Relaxed structures from a DFT study of one added water molecule (whole or as two hydroxyls) in amorphous Ga-Zn oxide (Ga:Zn = 2:1)

They can include metastable forms and reference structures, such as a clean host or a free molecule. Learned potentials proposed many of the starting structures, and made any amorphous part.

A periodic cell (Ga48H2O97Zn24), relaxed in r2SCAN:
171
Lattice="12.9388 0 0 0 12.9388 0 0 0 12.9388" pbc="T T T"
Zn 10.208 3.318 0.023
Zn 0.505 2.918 0.12
O 3.839 5.325 0.092
O 1.349 8.742 0.149
Ga 5.456 4.44 0.236
O 10.035 12.291 0.204
O 7.502 1.194 0.286
O 4.345 8.238 0.26
O 8.967 4.749 0.443
Zn 3.721 12.651 0.408
O 6.961 9.341 0.843
Ga 5.169 9.774 0.815
Ga 9.127 0.742 0.974
O 6.139 5.902 1.134
Ga 1.031 7.225 1.148
O 11.817 10.003 1.058
Ga 10.129 6.026 1.189
Ga 4.392 6.751 1.344
O 5.295 3.007 1.359
O 1.901 12.377 1.418
Ga 6.185 1.444 1.53
O 10.386 2.007 1.494
O 9.759 7.76 1.705
Ga 10.768 11.443 1.652
O 4.984 0.112 1.762
O 0.544 2.444 1.97
O 2.594 7.041 2.132
Ga 11.971 1.41 2.23
Zn 8.286 8.936 2.168
O 12.544 7.367 2.285
Ga 11.264 8.715 2.316
O 12.187 12.498 2.276
O 10.819 4.944 2.459
O 4.76 9.985 2.575
O 9.755 10.259 2.646
O 9.063 0.016 2.704
O 2.956 4.148 2.901
Zn 6.605 5.601 2.981
Ga 1.037 11.907 2.972
Zn 4.563 3.255 3.216
Ga 1.23 3.554 3.238
O 4.903 6.671 3.242
O 1.155 10.013 3.232
O 6.819 1.466 3.369
Zn 3.06 9.87 3.393
Ga 2.588 5.866 3.544
Zn 4.547 12.719 3.607
O 0.829 5.245 3.743
O 8.279 6.109 3.738
Ga 9.669 4.913 3.85
Ga 7.645 12.78 3.883
Zn 9.803 1.519 3.99
O 11.665 1.792 4.046
O 7.491 9.03 3.97
Ga 5.909 9.929 4.046
O 5.998 4.118 4.119
Zn 12.357 6.462 4.121
O 3.003 11.719 4.119
O 11.49 9.084 4.186
H 3.061 1.684 4.34
O 6.218 11.739 4.273
O 4.028 1.633 4.458
O 8.978 3.26 4.503
Zn 9.836 10.041 4.546
Ga 7.112 2.83 4.647
O 0.727 12.727 4.638
Ga 0.312 9.296 4.738
O 1.362 2.713 4.885
Ga 4.776 7.139 5.004
O 10.833 5.702 5.088
Zn 7.803 7.447 5.061
O 4.599 9.02 5.072
Ga 0.082 1.37 5.215
O 8.72 0.469 5.252
O 3.135 6.329 5.258
O 0.648 7.594 5.351
Ga 2.151 11.861 5.793
O 6.216 6.779 6.061
O 0.887 10.461 6.064
O 9.14 10.721 6.124
O 9.226 7.943 6.433
Zn 3.798 1.778 6.472
O 7.104 2.459 6.457
Ga 9.891 6.221 6.526
Zn 8.946 3.267 6.63
Ga 1.185 3.569 6.583
Ga 1.868 6.772 6.588
O 8.389 5.11 6.684
Ga 9.109 12.467 6.746
O 2.228 0.556 6.769
O 12.736 2.267 6.855
O 3.673 11.207 6.862
O 0.604 5.276 7.016
Zn 4.142 9.369 6.99
O 2.943 3.395 7.125
Ga 6.764 5.647 7.441
O 2.431 8.388 7.514
Ga 9.226 9.465 7.492
O 10.71 12.753 7.528
Zn 0.833 9.402 7.648
O 4.982 0.937 7.774
Ga 6.779 1.416 7.933
O 7.637 12.678 7.863
O 9.903 2.431 7.958
O 2.98 6.067 8.042
Ga 11.513 1.48 8.097
O 10.664 5.678 8.096
O 5.614 4.466 8.266
Ga 4.21 12.248 8.255
Ga 3.739 4.48 8.413
Ga 12.481 5.95 8.425
O 12.76 7.75 8.377
O 4.904 8.313 8.418
Ga 1.619 0.652 8.525
O 7.765 9.813 8.536
O 10.689 10.011 8.466
O 12.85 0.136 8.608
O 7.608 6.665 8.78
Ga 11.67 11.644 8.826
Ga 3.325 7.616 9.07
Zn 6.652 8.3 9.15
O 0.146 10.348 9.18
Ga 7.283 11.444 9.233
Ga 9.311 6.187 9.346
O 5.415 11.456 9.441
O 2.751 12.403 9.38
O 1.774 2.193 9.482
Ga 11.752 8.831 9.482
O 7.317 2.146 9.569
Zn 9.505 2.931 9.79
O 11.658 2.187 9.873
O 10.241 7.652 9.891
Zn 5.853 3.47 10.065
O 12.851 5.199 10.054
Zn 0.286 3.265 10.246
O 3.712 4.121 10.244
Zn 1.747 10.931 10.181
O 9.106 4.731 10.429
O 3.171 9.563 10.373
O 10.95 12.22 10.466
H 4.95 0.94 10.711
O 2.849 6.888 10.702
Ga 4.805 10.322 10.805
O 7.896 12.117 10.792
O 4.793 1.873 10.894
Ga 2.952 2.265 10.945
O 6.238 9.15 10.896
Ga 11.275 0.926 11.234
Zn 7.8 1.063 11.195
O 11.863 8.955 11.328
Zn 9.546 11.324 11.474
O 9.646 1.848 11.595
Ga 2.669 5.247 11.596
O 6.506 4.331 11.681
Ga 10.199 8.018 11.724
O 1.783 3.527 11.775
Ga 12.412 5.556 11.848
O 8.304 7.114 11.84
O 0.777 11.311 11.838
Ga 8.053 5.289 11.894
Zn 2.849 8.373 11.947
O 9.189 9.536 12.007
O 2.611 0.789 12.134
Ga 7.512 8.767 12.135
O 11.931 3.861 12.33
O 12.599 1.081 12.549
Ga 12.928 9.822 12.545
O 4.614 11.039 12.519
O 11.065 6.589 12.568
O 1.056 5.96 12.699
Ga 1.085 12.866 12.754

A periodic cell (Ga48H2O97Zn24), relaxed in HSE06:
171
Lattice="12.9388 0 0 0 12.9388 0 0 0 12.9388" pbc="T T T"
Zn 10.206 3.308 0.042
Zn 0.497 2.914 0.119
O 3.844 5.32 0.075
O 1.342 8.712 0.134
Ga 5.464 4.447 0.232
O 10.027 12.277 0.225
O 7.518 1.187 0.298
O 4.348 8.238 0.271
O 8.97 4.756 0.421
Zn 3.726 12.646 0.415
O 6.971 9.336 0.835
Ga 5.184 9.766 0.817
Ga 9.124 0.718 1.004
O 6.121 5.901 1.149
Ga 1.028 7.201 1.139
O 11.831 9.984 1.057
Ga 10.123 6.03 1.179
Ga 4.382 6.741 1.335
O 5.318 3.014 1.353
O 1.9 12.382 1.422
Ga 6.197 1.449 1.53
O 10.391 1.982 1.492
Ga 10.797 11.424 1.641
O 9.767 7.758 1.718
O 4.982 0.138 1.766
O 0.527 2.455 1.978
O 2.589 7.01 2.112
Ga 11.971 1.401 2.242
Zn 8.299 8.955 2.169
O 12.55 7.354 2.283
Ga 11.277 8.7 2.314
O 12.195 12.492 2.274
O 10.784 4.935 2.448
O 4.773 9.989 2.573
O 9.772 10.269 2.647
O 9.043 0.026 2.732
O 2.958 4.134 2.905
Zn 6.585 5.596 2.995
Ga 1.047 11.907 2.976
Zn 4.567 3.241 3.206
Ga 1.234 3.556 3.238
O 1.171 10.019 3.237
O 4.861 6.646 3.251
O 6.812 1.476 3.379
Zn 3.078 9.885 3.402
Ga 2.615 5.856 3.538
Zn 4.55 12.732 3.611
O 0.849 5.246 3.742
O 8.262 6.106 3.749
Ga 9.656 4.923 3.849
Ga 7.63 12.798 3.905
Zn 9.794 1.524 4.005
O 7.479 9.034 3.962
Ga 5.91 9.937 4.047
O 11.66 1.762 4.053
O 5.989 4.108 4.125
Zn 12.377 6.455 4.133
O 3.006 11.727 4.125
O 11.511 9.092 4.174
H 3.058 1.692 4.344
O 6.215 11.743 4.278
O 4.018 1.636 4.464
O 8.971 3.268 4.508
Zn 9.88 10.068 4.545
O 0.73 12.727 4.636
Ga 7.111 2.837 4.657
Ga 0.325 9.297 4.732
O 1.35 2.718 4.883
Ga 4.769 7.141 5.006
O 10.822 5.715 5.077
Zn 7.797 7.46 5.061
O 4.604 9.019 5.069
Ga 0.087 1.368 5.213
O 8.711 0.472 5.269
O 3.124 6.345 5.255
O 0.642 7.603 5.365
Ga 2.151 11.86 5.795
O 6.208 6.779 6.056
O 0.893 10.458 6.058
O 9.164 10.729 6.122
O 9.223 7.949 6.434
Zn 3.785 1.775 6.479
O 7.104 2.457 6.463
Ga 9.886 6.23 6.516
Zn 8.933 3.276 6.644
Ga 1.178 3.569 6.581
Ga 1.865 6.771 6.587
O 8.387 5.122 6.693
O 2.222 0.549 6.77
O 12.739 2.262 6.85
Ga 9.101 12.467 6.754
O 3.669 11.207 6.867
O 0.603 5.274 7.024
Zn 4.129 9.368 6.989
O 2.93 3.394 7.129
Ga 6.76 5.659 7.441
O 2.423 8.381 7.522
Ga 9.229 9.473 7.486
Zn 0.823 9.395 7.642
O 10.684 12.761 7.559
O 4.978 0.926 7.769
Ga 6.768 1.413 7.935
O 7.627 12.678 7.862
O 9.928 2.463 7.962
O 2.983 6.064 8.03
Ga 11.513 1.481 8.092
O 10.66 5.704 8.085
O 5.61 4.48 8.263
Ga 4.207 12.245 8.259
Ga 3.738 4.481 8.405
Ga 12.474 5.954 8.424
O 12.755 7.749 8.386
O 4.894 8.312 8.419
Ga 1.611 0.643 8.523
O 7.766 9.825 8.523
O 10.69 10.011 8.463
O 12.844 0.129 8.579
O 7.603 6.677 8.774
Ga 11.665 11.646 8.835
Ga 3.326 7.601 9.063
Zn 6.645 8.317 9.143
O 0.143 10.349 9.175
Ga 7.276 11.447 9.228
Ga 9.305 6.202 9.33
O 5.412 11.453 9.443
O 2.742 12.396 9.37
O 1.774 2.176 9.484
Ga 11.751 8.836 9.48
O 7.293 2.135 9.567
Zn 9.553 2.95 9.799
O 11.675 2.174 9.869
O 10.24 7.656 9.886
O 12.829 5.192 10.049
Zn 5.851 3.477 10.067
Zn 0.296 3.265 10.238
O 3.695 4.124 10.231
Zn 1.746 10.925 10.187
O 9.103 4.746 10.407
O 3.181 9.574 10.395
O 10.965 12.217 10.48
H 4.951 0.963 10.712
O 2.849 6.882 10.693
Ga 4.813 10.328 10.816
O 7.903 12.118 10.777
O 4.78 1.888 10.901
Ga 2.941 2.255 10.948
O 6.246 9.159 10.898
Ga 11.283 0.927 11.232
Zn 7.816 1.065 11.189
O 11.863 8.954 11.322
Zn 9.541 11.329 11.481
O 9.658 1.852 11.577
Ga 2.673 5.238 11.585
O 6.506 4.355 11.676
Ga 10.202 8.016 11.713
O 1.781 3.519 11.771
Ga 12.405 5.546 11.844
O 8.307 7.116 11.836
Ga 8.061 5.293 11.875
Zn 2.86 8.364 11.945
O 0.786 11.296 11.853
O 9.195 9.53 12
O 2.611 0.778 12.135
Ga 7.521 8.767 12.13
O 11.923 3.86 12.335
O 12.61 1.071 12.54
Ga 12.934 9.803 12.54
O 4.635 11.037 12.53
O 11.066 6.592 12.563
O 1.05 5.945 12.687
Ga 1.09 12.857 12.755

A periodic cell (Ga48H2O97Zn24), relaxed in r2SCAN:
171
Lattice="12.9388 0 0 0 12.9388 0 0 0 12.9388" pbc="T T T"
O 7.434 1.218 0.13
Zn 0.476 2.959 0.108
Ga 5.445 4.526 0.242
O 3.801 5.398 0.152
O 1.275 8.814 0.16
O 4.299 8.329 0.334
O 8.853 4.845 0.516
Zn 3.759 12.702 0.508
Ga 9.189 0.882 0.604
Zn 10.408 3.655 0.745
O 6.948 9.388 0.889
Ga 5.165 9.84 0.941
O 11.722 10.098 1.056
O 6.108 5.983 1.16
O 5.309 3.049 1.295
Ga 9.916 6.199 1.254
Ga 0.961 7.377 1.26
Ga 4.362 6.827 1.396
O 1.893 12.421 1.377
Ga 6.258 1.501 1.492
O 10.37 1.963 1.609
Ga 10.549 11.551 1.601
O 4.97 0.267 1.845
O 9.661 7.885 1.787
O 0.446 2.487 1.969
O 8.979 12.632 2.107
O 2.534 7.074 2.163
O 12.103 12.482 2.249
O 12.447 7.458 2.343
Zn 8.182 9.038 2.304
Ga 11.949 1.377 2.361
O 10.689 4.933 2.361
Ga 11.188 8.839 2.357
O 4.811 10.023 2.697
O 9.756 10.257 2.73
O 2.899 4.112 2.818
Ga 0.873 11.86 2.816
Zn 6.578 5.516 2.992
O 7.17 1.501 3.172
Zn 4.489 3.228 3.159
Ga 1.201 3.532 3.266
O 4.749 6.516 3.278
O 1.246 10.063 3.253
Ga 2.616 5.826 3.53
Ga 7.871 12.731 3.542
Zn 3.139 9.921 3.596
O 0.815 5.251 3.717
O 8.265 6.124 3.681
Zn 4.702 12.826 3.726
Ga 9.632 4.909 3.877
O 7.368 8.999 4.048
O 5.988 4.058 4.079
Zn 12.395 6.514 4.148
O 11.816 1.67 4.185
O 11.532 9.167 4.227
O 6.431 11.816 4.171
Ga 5.875 10.023 4.283
Zn 9.968 1.762 4.407
O 3.45 11.633 4.52
O 0.924 12.669 4.484
O 4.727 1.71 4.574
O 9.052 3.349 4.647
Zn 9.921 10.125 4.621
Ga 6.548 2.459 4.685
Ga 0.35 9.306 4.735
O 1.403 2.746 4.918
O 9.008 0.213 4.96
O 10.828 5.777 5.031
Ga 4.699 7.099 5.018
Zn 7.795 7.424 5.045
O 4.386 8.937 5.067
Ga 0.334 1.254 5.312
O 3.113 6.165 5.321
O 0.7 7.599 5.329
Ga 2.164 11.781 5.826
O 6.177 6.819 6.052
O 0.838 10.449 6.085
Zn 3.684 1.689 6.191
O 9.109 10.662 6.176
O 7.143 2.214 6.404
O 6.077 10.409 6.435
H 6.287 11.359 6.414
Ga 9.895 6.188 6.512
O 9.209 7.9 6.457
Zn 8.813 3.27 6.639
Ga 1.152 3.571 6.611
Ga 1.836 6.677 6.582
Ga 9.053 12.447 6.643
O 2.031 0.577 6.655
O 8.362 5.146 6.733
O 12.724 2.273 6.873
O 2.903 3.234 7.108
O 0.568 5.278 7.059
Zn 4.118 9.314 7.051
H 6.753 10.027 7.062
O 3.268 11.033 7.263
Ga 6.743 5.726 7.433
Ga 9.236 9.398 7.52
O 10.6 12.793 7.5
O 4.832 0.795 7.618
O 2.423 8.168 7.582
Zn 0.962 9.388 7.674
O 7.524 12.573 7.726
Ga 6.595 1.284 7.885
O 9.837 2.522 8.024
Ga 11.418 1.51 8.073
O 10.657 5.674 8.097
O 5.664 4.462 8.215
O 2.958 5.775 8.212
Ga 3.809 4.189 8.384
O 12.756 7.766 8.391
O 7.66 9.754 8.439
Ga 4.082 12.227 8.374
O 12.782 0.155 8.488
Ga 1.517 0.763 8.455
Ga 12.45 5.985 8.472
O 4.856 8.184 8.498
O 10.661 10.011 8.48
Ga 11.65 11.653 8.727
O 7.571 6.674 8.831
Ga 3.334 7.352 9.088
O 0.155 10.37 9.13
Ga 7.236 11.403 9.197
Ga 9.293 6.193 9.325
Zn 6.586 8.259 9.278
O 1.542 2.292 9.467
Ga 11.777 8.872 9.479
O 5.378 11.468 9.475
O 2.652 12.642 9.47
O 7.016 1.95 9.555
O 11.57 2.135 9.913
O 10.227 7.667 9.87
Zn 9.722 2.983 9.951
Zn 6.055 3.564 9.987
O 4.075 3.302 10.05
O 12.713 5.261 10.144
Zn 1.716 11.026 10.146
Zn 0.091 3.331 10.274
O 9.086 4.748 10.437
O 10.987 12.18 10.37
O 3.151 9.73 10.498
O 7.938 12.051 10.703
O 2.805 6.892 10.81
Ga 2.766 2.291 10.872
O 6.233 9.222 10.944
Ga 4.804 10.41 10.917
Zn 7.75 0.996 11.088
Ga 11.235 0.805 11.317
O 11.836 9.001 11.323
Zn 9.603 11.303 11.382
O 9.59 1.719 11.633
O 6.456 4.449 11.645
O 1.771 3.684 11.732
Ga 10.157 8.072 11.69
O 8.266 7.163 11.834
O 0.756 11.375 11.825
Ga 8.054 5.325 11.898
Ga 2.407 5.45 11.921
Ga 12.254 5.616 11.931
Zn 2.826 8.509 11.984
O 9.169 9.581 12.03
O 2.732 0.924 12.13
Ga 7.493 8.814 12.198
O 12.728 1.17 12.403
O 11.845 3.909 12.422
O 10.945 6.674 12.635
Ga 12.855 9.915 12.556
O 4.658 11.121 12.632
Ga 1.158 12.932 12.685
O 0.879 6.045 12.845
O 10.297 12.436 12.891

A periodic cell (Ga48H2O97Zn24), relaxed in HSE06:
171
Lattice="12.9388 0 0 0 12.9388 0 0 0 12.9388" pbc="T T T"
O 7.448 1.207 0.148
Zn 0.47 2.954 0.108
O 3.805 5.389 0.14
O 1.269 8.796 0.149
Ga 5.449 4.523 0.238
O 4.301 8.322 0.346
O 8.861 4.857 0.502
Zn 3.761 12.701 0.507
Ga 9.197 0.871 0.619
Zn 10.408 3.662 0.755
O 6.954 9.378 0.88
Ga 5.175 9.828 0.941
O 11.728 10.096 1.058
O 6.094 5.97 1.171
Ga 9.921 6.205 1.243
O 5.32 3.045 1.285
Ga 0.963 7.365 1.252
Ga 4.359 6.813 1.393
O 1.89 12.434 1.376
Ga 6.266 1.501 1.497
O 10.383 1.96 1.597
Ga 10.56 11.551 1.612
O 4.965 0.286 1.843
O 9.674 7.883 1.794
O 0.439 2.494 1.976
O 2.532 7.049 2.148
O 9 12.647 2.142
O 12.114 12.484 2.248
O 12.457 7.461 2.338
Zn 8.194 9.042 2.298
Ga 11.952 1.375 2.363
O 10.674 4.943 2.358
Ga 11.198 8.839 2.352
O 4.822 10.027 2.692
O 9.765 10.26 2.73
O 2.895 4.103 2.831
Ga 0.883 11.87 2.821
Zn 6.572 5.505 3.002
Zn 4.486 3.211 3.142
O 7.157 1.498 3.188
Ga 1.197 3.535 3.269
O 4.734 6.512 3.28
O 1.256 10.075 3.255
Ga 2.623 5.82 3.527
Zn 3.153 9.935 3.597
Ga 7.871 12.737 3.558
O 0.823 5.253 3.715
O 8.256 6.117 3.693
Zn 4.708 12.822 3.722
Ga 9.636 4.923 3.882
O 7.367 8.994 4.038
O 5.977 4.038 4.072
Zn 12.406 6.519 4.149
O 11.809 1.651 4.183
O 11.55 9.175 4.215
O 6.434 11.808 4.162
Ga 5.883 10.017 4.273
Zn 9.963 1.758 4.407
O 3.431 11.648 4.508
O 0.914 12.672 4.491
O 4.714 1.702 4.583
Zn 9.951 10.136 4.621
Ga 6.516 2.446 4.699
O 9.09 3.363 4.659
Ga 0.361 9.311 4.726
O 1.38 2.754 4.921
O 8.992 0.225 4.981
O 10.823 5.803 5.029
Ga 4.695 7.099 5.016
Zn 7.789 7.426 5.048
O 4.401 8.936 5.066
Ga 0.326 1.258 5.31
O 3.106 6.181 5.316
O 0.698 7.609 5.338
Ga 2.164 11.785 5.826
O 6.168 6.805 6.046
O 0.851 10.444 6.08
Zn 3.68 1.683 6.21
O 9.134 10.67 6.176
O 7.127 2.223 6.411
O 6.091 10.417 6.427
H 6.293 11.363 6.395
Ga 9.894 6.2 6.51
O 9.205 7.907 6.463
Zn 8.802 3.281 6.638
Ga 1.146 3.568 6.615
Ga 1.834 6.678 6.58
O 2.028 0.573 6.661
O 8.363 5.16 6.742
Ga 9.053 12.447 6.654
O 12.723 2.267 6.873
O 2.897 3.239 7.107
O 0.573 5.277 7.069
Zn 4.11 9.313 7.051
H 6.763 10.044 7.054
O 3.288 11.045 7.248
Ga 6.742 5.731 7.435
Ga 9.237 9.407 7.518
O 10.586 12.794 7.525
O 4.835 0.794 7.631
O 2.414 8.161 7.589
Zn 0.94 9.374 7.664
O 7.524 12.579 7.73
Ga 6.594 1.285 7.892
O 9.84 2.528 8.017
Ga 11.412 1.51 8.072
O 10.654 5.692 8.092
O 5.661 4.474 8.219
O 2.963 5.772 8.204
Ga 3.811 4.19 8.377
O 12.746 7.766 8.399
O 7.661 9.767 8.43
Ga 4.081 12.228 8.377
O 12.772 0.153 8.478
Ga 1.507 0.752 8.455
Ga 12.444 5.988 8.471
O 4.846 8.181 8.498
O 10.659 10.011 8.485
Ga 11.645 11.654 8.743
O 7.569 6.682 8.827
Ga 3.333 7.34 9.082
O 0.15 10.369 9.127
Ga 7.229 11.408 9.193
Ga 9.288 6.2 9.32
Zn 6.578 8.27 9.268
O 1.541 2.278 9.467
Ga 11.773 8.876 9.482
O 5.375 11.472 9.48
O 2.642 12.629 9.458
O 7.004 1.945 9.564
O 11.57 2.136 9.907
Zn 9.722 2.984 9.945
O 10.228 7.664 9.871
O 4.065 3.3 10.04
Zn 6.043 3.562 9.99
O 12.701 5.257 10.139
Zn 1.713 11.017 10.155
Zn 0.096 3.33 10.264
O 9.079 4.753 10.424
O 10.996 12.178 10.388
O 3.16 9.741 10.518
O 7.935 12.048 10.694
O 2.811 6.881 10.804
Ga 2.762 2.29 10.867
O 6.234 9.223 10.944
Ga 4.811 10.416 10.925
Zn 7.749 0.987 11.096
Ga 11.236 0.814 11.308
O 11.834 9.002 11.322
Zn 9.594 11.311 11.393
O 9.591 1.706 11.624
O 6.46 4.451 11.648
O 1.77 3.682 11.726
Ga 10.159 8.071 11.683
O 8.265 7.16 11.832
O 0.763 11.365 11.839
Ga 8.058 5.326 11.888
Ga 2.407 5.445 11.918
Ga 12.255 5.611 11.927
Zn 2.834 8.501 11.984
O 9.169 9.572 12.017
O 2.73 0.919 12.117
Ga 7.498 8.811 12.19
O 12.731 1.163 12.392
O 11.847 3.913 12.43
O 10.949 6.674 12.626
Ga 12.855 9.907 12.559
O 4.672 11.116 12.641
Ga 1.159 12.929 12.681
O 0.879 6.041 12.832
O 10.282 12.423 12.91
